Relaxed structures: R-3c AlF3(01-12) on Pca21 ZrO2(110)

3 cells of AlF3(01-12) on 2 of ZrO2(110), with [01-1-1] along [001]; the film is strained by +1.8% and +1.6% in the plane and +0.2% along its normal. The learned potential PET-MAD placed the film on the substrate, for up to three pairs of terminations. DFT then relaxed up to 6 Å on each side of the interface, with the rest of the substrate held and the rest of the film rigid, and the same atoms of each slab alone.

The interface (36 Al, 108 F, 80 O and 40 Zr atoms), relaxed in r2SCAN+rVV10:
264
Lattice="5.0854 0 0 0 14.6202 0 0 0 53.76" pbc="T T F"
O 2.822 5.507 7.162
O 2.822 12.817 7.162
Zr 2.353 3.627 7.929
Zr 2.353 10.938 7.929
O 3.853 1.582 8.032
O 1.371 1.667 8.05
O 3.853 8.893 8.032
O 1.371 8.977 8.05
Zr 2.623 7.285 8.093
Zr 2.623 14.595 8.093
O 0.573 4.38 8.193
O 0.573 11.69 8.193
O 1.244 6.842 9.55
O 1.244 14.152 9.55
O 3.165 4.057 9.632
O 3.165 11.367 9.632
Zr 0.017 1.344 9.667
O 3.82 6.774 9.725
Zr 0.017 8.654 9.667
O 3.82 14.084 9.725
Zr 0.008 5.056 9.988
Zr 0.008 12.366 9.988
O 0.665 3.089 10.511
O 0.665 10.399 10.511
O 3.212 1.618 10.876
O 3.212 8.928 10.876
Zr 2.52 6.98 11.465
Zr 2.52 14.29 11.465
Zr 2.534 3.383 11.594
Zr 2.534 10.694 11.594
O 1.275 5.254 11.701
O 1.275 12.564 11.701
O 0.701 0.701 11.771
O 3.812 5.104 11.817
O 0.701 8.011 11.771
O 3.812 12.414 11.817
O 1.272 3.077 13.233
O 1.272 10.387 13.233
O 3.252 0.184 13.266
O 3.252 7.495 13.266
O 3.814 2.944 13.361
O 3.814 10.254 13.361
Zr 0.008 4.796 13.487
Zr 0.008 12.106 13.487
Zr 0.008 1.261 13.612
Zr 0.008 8.571 13.612
O 0.709 6.601 14.124
O 0.709 13.911 14.124
O 3.252 5.098 14.577
O 3.252 12.409 14.577
Zr 2.551 3.129 15.089
Zr 2.551 10.439 15.089
Zr 2.551 6.904 15.214
Zr 2.551 14.214 15.214
O 1.272 1.446 15.34
O 1.272 8.756 15.34
O 0.709 4.205 15.435
O 0.709 11.515 15.435
O 3.814 1.312 15.468
O 3.814 8.623 15.468
O 3.252 3.693 16.918
O 1.272 6.585 16.885
O 3.252 11.003 16.918
O 1.272 13.895 16.885
O 3.814 6.452 17.013
O 3.814 13.762 17.013
Zr 0.008 0.994 17.14
Zr 0.008 8.304 17.14
Zr 0.008 4.769 17.265
Zr 0.008 12.079 17.265
O 0.709 2.799 17.777
O 0.709 10.109 17.777
O 3.252 1.297 18.229
O 3.252 8.607 18.229
Zr 2.551 6.637 18.741
Zr 2.551 13.947 18.741
Zr 2.551 3.102 18.866
Zr 2.551 10.412 18.866
O 1.272 4.954 18.992
O 1.272 12.264 18.992
O 0.709 0.403 19.087
O 3.814 4.821 19.12
O 0.709 7.713 19.087
O 3.814 12.131 19.12
O 1.239 10.056 20.488
O 3.207 14.572 20.542
O 1.306 2.781 20.55
O 3.287 7.148 20.611
O 3.792 9.903 20.589
Zr 5.047 11.778 20.744
O 3.856 2.745 20.77
Zr 0.095 4.498 20.775
Zr 0.003 0.942 20.923
Zr 5.071 8.262 20.902
O 0.836 6.307 21.394
O 0.6 13.602 21.378
O 3.077 12.093 21.663
O 3.663 4.944 22.296
Zr 2.495 10.148 22.338
Zr 2.674 2.75 22.526
Zr 2.491 13.834 22.524
O 3.841 0.933 22.749
O 1.301 1.147 22.733
O 1.029 4.028 22.744
Zr 2.497 6.662 22.665
O 1.216 8.469 22.703
O 0.356 10.924 22.663
O 3.787 8.36 22.853
O 1.096 13.193 23.918
O 2.875 10.89 24.035
Zr 4.861 4.725 24.144
O 3.709 13.407 24.143
O 3.597 3.223 24.23
O 1.169 6.435 24.198
Zr 5.082 0.281 24.338
Zr 4.756 11.68 24.349
Zr 5.082 8.099 24.453
O 3.824 6.465 24.639
O 4.648 10.053 25.641
F 1.154 3.994 25.664
F 1.71 8.707 25.672
O 4.165 0.863 25.845
F 1.532 14.396 25.963
F 0.522 12.108 26.866
F 0.452 7.13 27.018
F 3.098 12.282 26.965
F 3.122 7.472 27.149
F 3.093 2.69 27.202
F 0.583 2.238 27.349
Al 4.288 10.848 27.311
Al 1.621 3.626 27.376
F 2.726 5.119 27.441
Al 1.701 8.541 27.437
Al 4.187 1.183 27.535
Al 1.68 13.501 27.451
Al 4.153 6.143 27.599
F 0.131 4.766 27.703
F 2.826 9.88 27.707
F 0.337 9.546 27.931
F 2.781 0.163 28.026
F 0.187 14.382 28.018
F 4.317 11.396 29.089
F 1.752 3.419 29.169
F 4.256 6.606 29.248
F 1.765 8.002 29.172
F 1.769 12.854 29.157
F 4.249 1.748 29.256
F 0.738 0.197 30.605
F 3.283 4.723 30.618
F 0.729 5.123 30.625
F 3.277 9.552 30.576
F 0.749 9.935 30.58
F 3.285 14.428 30.628
Al 4.362 1.229 30.937
Al 1.816 3.684 30.927
Al 1.823 8.539 30.927
Al 4.373 10.976 30.873
Al 1.827 13.404 30.894
Al 4.361 6.117 30.982
F 0.367 2.661 31.233
F 2.922 11.989 31.218
F 0.372 12.373 31.211
F 2.898 2.282 31.255
F 2.896 7.128 31.282
F 0.356 7.528 31.258
F 4.45 0.767 32.661
F 1.882 4.126 32.662
F 4.45 5.64 32.661
F 1.882 9 32.662
F 4.45 10.514 32.661
F 1.882 13.873 32.662
F 0.932 2.232 34.073
F 3.47 2.658 34.061
F 0.932 7.105 34.073
F 3.47 7.532 34.061
F 0.932 11.978 34.073
F 3.47 12.405 34.061
Al 4.54 1.229 34.392
Al 1.996 3.665 34.393
Al 4.54 6.102 34.392
Al 1.996 8.539 34.393
Al 4.54 10.976 34.392
Al 1.996 13.412 34.393
F 3.061 0.226 34.709
F 0.521 4.671 34.722
F 3.061 5.1 34.709
F 0.521 9.544 34.722
F 3.061 9.973 34.709
F 0.521 14.418 34.722
F 4.626 1.69 36.125
F 2.108 3.204 36.124
F 4.626 6.563 36.125
F 2.108 8.077 36.124
F 4.626 11.437 36.125
F 2.108 12.95 36.124
F 1.129 0.222 37.524
F 3.676 4.668 37.536
F 1.129 5.095 37.524
F 3.676 9.542 37.536
F 1.129 9.969 37.524
F 3.676 14.415 37.536
Al 4.74 1.229 37.856
Al 2.198 3.666 37.855
Al 4.74 6.102 37.856
Al 2.198 8.539 37.855
Al 4.74 10.976 37.856
Al 2.198 13.412 37.855
F 3.265 2.234 38.185
F 0.72 2.663 38.172
F 3.265 7.108 38.185
F 0.72 7.536 38.172
F 3.265 11.981 38.185
F 0.72 12.41 38.172
F 4.852 0.767 39.587
F 2.284 4.126 39.588
F 4.852 5.64 39.587
F 2.284 9 39.588
F 4.852 10.514 39.587
F 2.284 13.873 39.588
F 1.335 2.232 40.999
F 3.873 2.658 40.987
F 1.335 7.105 40.999
F 3.873 7.532 40.987
F 1.335 11.978 40.999
F 3.873 12.405 40.987
Al 2.397 3.67 41.286
Al 2.397 8.543 41.286
Al 2.397 13.416 41.286
Al 4.944 1.236 41.363
Al 4.944 6.109 41.363
Al 4.944 10.983 41.363
F 3.471 0.213 41.651
F 0.933 4.678 41.658
F 3.471 5.087 41.651
F 0.933 9.552 41.658
F 3.471 9.96 41.651
F 0.933 14.425 41.658
F 2.48 3.163 42.992
F 2.48 8.037 42.992
F 2.48 12.91 42.992
F 5.007 1.657 43.133
F 5.007 6.531 43.133
F 5.007 11.404 43.133
F 1.462 0.207 44.535
F 1.462 5.08 44.535
F 1.462 9.954 44.535
Al 2.518 3.667 44.649
F 3.893 4.77 44.567
Al 2.518 8.541 44.649
F 3.893 9.644 44.567
Al 2.518 13.414 44.649
F 3.893 14.517 44.567
Al 5.074 1.268 44.992
Al 5.074 6.141 44.992
Al 5.074 11.015 44.992
F 3.622 2.406 45.199
F 1.132 2.711 45.162
F 3.622 7.28 45.199
F 1.132 7.584 45.162
F 3.622 12.153 45.199
F 1.132 12.457 45.162
F 0.07 0.813 46.595
F 0.07 5.687 46.595
F 0.07 10.56 46.595

The strained slab of R-3c AlF3(01-12) alone (36 Al and 108 F atoms), relaxed in r2SCAN+rVV10:
144
Lattice="5.0854 0 0 0 14.6202 0 0 0 34.56" pbc="T T F"
F 1.672 4.11 6.838
F 1.67 8.978 6.838
F 1.67 13.855 6.838
F 0.568 2.219 8.245
F 3.163 2.491 8.215
F 0.57 7.087 8.245
F 3.157 7.36 8.219
F 0.566 11.966 8.245
F 3.163 12.238 8.219
Al 1.728 3.645 8.431
Al 1.726 8.515 8.431
Al 1.728 13.392 8.432
Al 4.281 1.244 8.754
Al 4.281 6.117 8.754
Al 4.28 10.987 8.754
F 2.925 0.124 8.867
F 0.27 4.722 8.878
F 2.918 5.004 8.865
F 0.265 9.588 8.879
F 2.923 9.866 8.869
F 0.265 14.465 8.875
F 1.778 3.254 10.278
F 1.785 8.126 10.277
F 1.785 12.998 10.278
F 4.321 1.747 10.412
F 4.319 6.619 10.412
F 4.318 11.493 10.411
F 0.751 0.212 11.756
F 3.299 4.716 11.763
F 0.75 5.085 11.754
F 3.296 9.592 11.758
F 0.752 9.96 11.754
F 3.299 14.463 11.761
Al 1.845 3.676 12.041
Al 1.845 8.55 12.04
Al 1.845 13.423 12.041
Al 4.391 1.242 12.121
Al 4.391 6.116 12.121
Al 4.391 10.989 12.12
F 2.933 2.277 12.409
F 0.403 2.648 12.408
F 2.931 7.149 12.407
F 0.403 7.522 12.409
F 2.931 12.021 12.407
F 0.403 12.395 12.408
F 4.473 0.761 13.819
F 1.905 4.12 13.82
F 4.473 5.634 13.819
F 1.905 8.994 13.82
F 4.473 10.508 13.819
F 1.905 13.867 13.82
F 0.955 2.226 15.231
F 3.494 2.652 15.219
F 0.955 7.099 15.231
F 3.494 7.526 15.219
F 0.955 11.973 15.231
F 3.494 12.399 15.219
Al 4.563 1.223 15.55
Al 2.019 3.659 15.551
Al 4.563 6.096 15.55
Al 2.019 8.533 15.551
Al 4.563 10.97 15.55
Al 2.019 13.406 15.551
F 3.085 0.22 15.867
F 0.544 4.665 15.88
F 3.085 5.094 15.867
F 0.544 9.538 15.88
F 3.085 9.967 15.867
F 0.544 14.412 15.88
F 4.649 1.684 17.283
F 2.131 3.198 17.282
F 4.649 6.557 17.283
F 2.131 8.071 17.282
F 4.649 11.43 17.283
F 2.131 12.944 17.282
F 1.152 0.216 18.682
F 3.699 4.662 18.694
F 1.152 5.089 18.682
F 3.699 9.536 18.694
F 1.152 9.963 18.682
F 3.699 14.409 18.694
Al 4.763 1.223 19.014
Al 2.221 3.66 19.013
Al 4.763 6.096 19.014
Al 2.221 8.533 19.013
Al 4.763 10.969 19.014
Al 2.221 13.406 19.013
F 3.288 2.228 19.343
F 0.743 2.657 19.33
F 3.288 7.102 19.343
F 0.743 7.53 19.33
F 3.288 11.975 19.343
F 0.743 12.404 19.33
F 4.875 0.761 20.745
F 2.308 4.12 20.746
F 4.875 5.634 20.745
F 2.308 8.994 20.746
F 4.875 10.508 20.745
F 2.308 13.867 20.746
F 3.896 2.652 22.145
F 3.896 7.526 22.145
F 3.896 12.399 22.145
F 1.358 2.226 22.157
F 1.358 7.099 22.157
F 1.358 11.973 22.157
Al 2.42 3.664 22.444
Al 2.42 8.537 22.444
Al 2.42 13.41 22.444
Al 4.967 1.23 22.521
Al 4.967 6.103 22.521
Al 4.967 10.977 22.521
F 3.494 0.207 22.809
F 0.956 4.672 22.816
F 3.494 5.081 22.809
F 0.956 9.546 22.816
F 3.494 9.954 22.809
F 0.956 14.419 22.816
F 2.503 3.157 24.15
F 2.503 8.03 24.15
F 2.503 12.904 24.15
F 5.03 1.651 24.291
F 5.03 6.525 24.291
F 5.03 11.398 24.291
F 1.485 0.201 25.693
F 3.916 4.764 25.725
F 1.485 5.074 25.693
F 3.916 9.638 25.725
F 1.485 9.948 25.693
F 3.916 14.511 25.725
Al 2.541 3.661 25.807
Al 2.541 8.535 25.807
Al 2.541 13.408 25.807
Al 0.011 1.262 26.15
Al 0.011 6.135 26.15
Al 0.011 11.009 26.15
F 1.155 2.705 26.32
F 1.155 7.578 26.32
F 1.155 12.451 26.32
F 3.645 2.4 26.357
F 3.645 7.274 26.357
F 3.645 12.147 26.357
F 0.093 0.807 27.753
F 0.093 5.681 27.753
F 0.093 10.554 27.753

The interface (36 Al, 108 F, 80 O and 40 Zr atoms), relaxed in r2SCAN+rVV10:
264
Lattice="5.0854 0 0 0 14.6202 0 0 0 53.76" pbc="T T F"
O 3.441 0.464 7.23
O 1.215 3.359 7.198
O 3.441 7.774 7.23
O 1.215 10.669 7.198
O 3.852 3.262 7.405
O 3.852 10.572 7.405
Zr 0.037 4.946 7.646
Zr 0.037 12.256 7.646
Zr 5.019 1.582 7.679
O 0.856 6.869 7.74
Zr 5.019 8.892 7.679
O 0.856 14.179 7.74
O 3.312 5.369 8.559
O 3.312 12.679 8.559
Zr 2.553 3.383 8.983
Zr 2.57 7.21 8.995
Zr 2.553 10.693 8.983
Zr 2.57 14.52 8.995
O 1.28 1.692 9.307
O 1.28 9.002 9.307
O 3.845 1.618 9.428
O 0.772 4.556 9.42
O 3.845 8.928 9.428
O 0.772 11.866 9.42
O 3.262 3.972 10.849
O 1.264 6.861 10.8
O 3.262 11.282 10.849
O 1.264 14.171 10.8
O 3.811 6.755 10.964
O 3.811 14.065 10.964
Zr 0.03 1.262 11.115
Zr 0.03 8.573 11.115
Zr 5.068 5.088 11.259
Zr 5.068 12.398 11.259
O 0.712 3.098 11.714
O 0.712 10.408 11.714
O 3.252 1.59 12.166
O 3.252 8.9 12.166
Zr 2.551 6.93 12.678
Zr 2.551 14.24 12.678
Zr 2.551 3.395 12.803
Zr 2.551 10.706 12.803
O 1.272 5.247 12.93
O 1.272 12.557 12.93
O 0.709 0.696 13.024
O 0.709 8.007 13.024
O 3.814 5.114 13.057
O 3.814 12.424 13.057
O 3.252 0.184 14.507
O 1.272 3.077 14.475
O 3.252 7.495 14.507
O 1.272 10.387 14.475
O 3.814 2.944 14.602
O 3.814 10.254 14.602
Zr 0.008 4.796 14.729
Zr 0.008 12.106 14.729
Zr 0.008 1.261 14.854
Zr 0.008 8.571 14.854
O 0.709 6.601 15.366
O 0.709 13.911 15.366
O 3.252 5.098 15.818
O 3.252 12.409 15.818
Zr 2.551 3.129 16.33
Zr 2.551 10.439 16.33
Zr 2.551 6.904 16.455
Zr 2.551 14.214 16.455
O 1.272 1.446 16.582
O 1.272 8.756 16.582
O 3.814 1.312 16.709
O 0.709 4.205 16.677
O 3.814 8.623 16.709
O 0.709 11.515 16.677
O 1.272 6.585 18.127
O 1.272 13.895 18.127
O 3.252 3.693 18.16
O 3.252 11.003 18.16
O 3.814 6.452 18.254
O 3.814 13.762 18.254
Zr 0.008 0.994 18.381
Zr 0.008 8.304 18.381
Zr 0.008 4.769 18.506
Zr 0.008 12.079 18.506
O 0.709 2.799 19.018
O 0.709 10.109 19.018
O 3.266 1.29 19.435
O 3.267 8.603 19.497
Zr 2.525 6.662 19.944
Zr 2.55 13.929 19.965
Zr 2.516 3.076 20.09
Zr 2.577 10.445 20.111
O 1.242 4.966 20.189
O 1.281 12.272 20.218
O 3.755 4.821 20.286
O 0.821 0.531 20.357
O 0.748 7.701 20.368
O 3.823 12.135 20.395
O 3.808 2.687 21.731
O 3.461 6.957 21.774
O 1.323 10.083 21.774
O 3.395 14.463 21.78
Zr 4.936 4.615 21.915
O 3.853 9.969 21.918
O 1.235 3.051 22.028
Zr 0.021 1.082 22.194
Zr 0.059 11.812 22.205
Zr 0.056 8.295 22.271
O 0.84 13.641 22.64
O 0.851 6.17 22.771
O 3.435 4.702 23.31
O 3.412 12.168 23.385
Zr 2.674 6.679 23.64
Zr 2.537 10.142 23.583
Zr 2.616 14.101 23.593
O 1.347 1.125 23.718
Zr 2.52 2.815 23.728
O 1.424 8.388 23.8
O 3.825 1.23 23.918
O 3.894 8.239 23.945
O 0.907 11.212 23.972
O 1.418 3.456 25.243
F 3.131 5.786 25.533
F 3.239 10.167 25.622
F 2.944 14.37 25.771
F 4.789 1.748 26.824
Al 0.944 3.193 26.928
F 4.897 6.798 26.942
F 4.874 11.581 27.014
F 2.306 11.981 27.026
F 2.289 1.979 27.101
F 4.564 4.289 27.179
Al 3.412 5.671 27.236
F 2.313 7.212 27.166
Al 3.404 0.652 27.257
Al 3.393 10.543 27.285
Al 0.845 8.084 27.508
F 4.589 13.914 27.543
F 2.02 4.609 27.562
F 4.489 9.117 27.564
F 1.843 9.553 27.595
Al 0.894 12.86 27.573
F 1.927 14.232 27.914
F 0.841 2.862 28.92
F 3.593 1.048 29.023
F 3.585 6.007 29.016
F 3.455 10.933 29.056
F 0.831 7.574 29.151
F 0.893 12.263 29.188
F 2.468 4.175 30.466
F 5.008 4.59 30.518
F 2.431 9.046 30.455
F 4.983 9.432 30.478
F 2.462 13.869 30.505
F 5.012 14.254 30.496
Al 0.991 3.154 30.69
Al 3.554 0.696 30.774
Al 3.542 5.571 30.793
Al 3.527 10.447 30.813
Al 0.978 8.012 30.857
Al 0.995 12.865 30.868
F 2.095 1.741 31.001
F 4.649 2.103 31.09
F 2.084 6.607 31.1
F 4.597 7.008 31.173
F 2.075 11.451 31.176
F 4.594 11.856 31.186
F 3.581 0.237 32.545
F 1.063 3.597 32.545
F 3.581 5.111 32.545
F 1.063 8.47 32.545
F 3.581 9.984 32.545
F 1.063 13.344 32.545
F 0.084 1.705 33.944
F 0.084 6.578 33.944
F 0.084 11.452 33.944
F 2.631 2.132 33.956
F 2.631 7.005 33.956
F 2.631 11.879 33.956
Al 3.695 0.698 34.276
Al 1.154 3.134 34.276
Al 3.695 5.572 34.276
Al 1.154 8.008 34.276
Al 3.695 10.445 34.276
Al 1.154 12.881 34.276
F 4.761 4.137 34.592
F 2.22 4.566 34.605
F 4.761 9.011 34.592
F 2.22 9.439 34.605
F 4.761 13.884 34.592
F 2.22 14.313 34.605
F 3.807 1.16 36.008
F 1.24 2.674 36.008
F 3.807 6.033 36.008
F 1.24 7.547 36.008
F 3.807 10.907 36.008
F 1.24 12.421 36.008
F 2.828 4.142 37.407
F 0.29 4.569 37.419
F 2.828 9.015 37.407
F 0.29 9.442 37.419
F 2.828 13.889 37.407
F 0.29 14.315 37.419
Al 3.898 0.698 37.739
Al 1.354 3.135 37.739
Al 3.898 5.571 37.739
Al 1.354 8.008 37.739
Al 3.898 10.445 37.739
Al 1.354 12.882 37.739
F 2.419 1.7 38.055
F 4.964 2.129 38.068
F 2.419 6.574 38.055
F 4.964 7.003 38.068
F 2.419 11.447 38.055
F 4.964 11.876 38.068
F 3.984 0.237 39.471
F 1.466 3.597 39.471
F 3.984 5.111 39.471
F 1.466 8.47 39.471
F 3.984 9.984 39.471
F 1.466 13.344 39.471
F 0.487 1.705 40.87
F 3.034 2.132 40.882
F 0.487 6.578 40.87
F 3.034 7.005 40.882
F 0.487 11.452 40.87
F 3.034 11.879 40.882
Al 4.096 0.694 41.169
Al 1.557 3.127 41.246
Al 4.096 5.567 41.169
Al 1.557 8.001 41.246
Al 4.096 10.441 41.169
Al 1.557 12.874 41.246
F 0.085 4.15 41.534
F 2.632 4.559 41.541
F 0.085 9.024 41.534
F 2.632 9.432 41.541
F 0.085 13.897 41.534
F 2.632 14.305 41.541
F 4.179 1.2 42.876
F 4.179 6.074 42.876
F 4.179 10.947 42.876
F 1.621 2.706 43.016
F 1.621 7.58 43.016
F 1.621 12.453 43.016
F 3.161 4.157 44.418
F 0.507 4.467 44.45
F 3.161 9.03 44.418
F 0.507 9.34 44.45
F 3.161 13.903 44.418
F 0.507 14.214 44.45
Al 4.217 0.696 44.532
Al 4.217 5.569 44.532
Al 4.217 10.443 44.532
Al 1.687 3.095 44.875
Al 1.687 7.969 44.875
Al 1.687 12.842 44.875
F 2.831 1.653 45.045
F 2.831 6.526 45.045
F 2.831 11.4 45.045
F 0.236 1.957 45.082
F 0.236 6.831 45.082
F 0.236 11.704 45.082
F 1.769 3.55 46.478
F 1.769 8.424 46.478
F 1.769 13.297 46.478
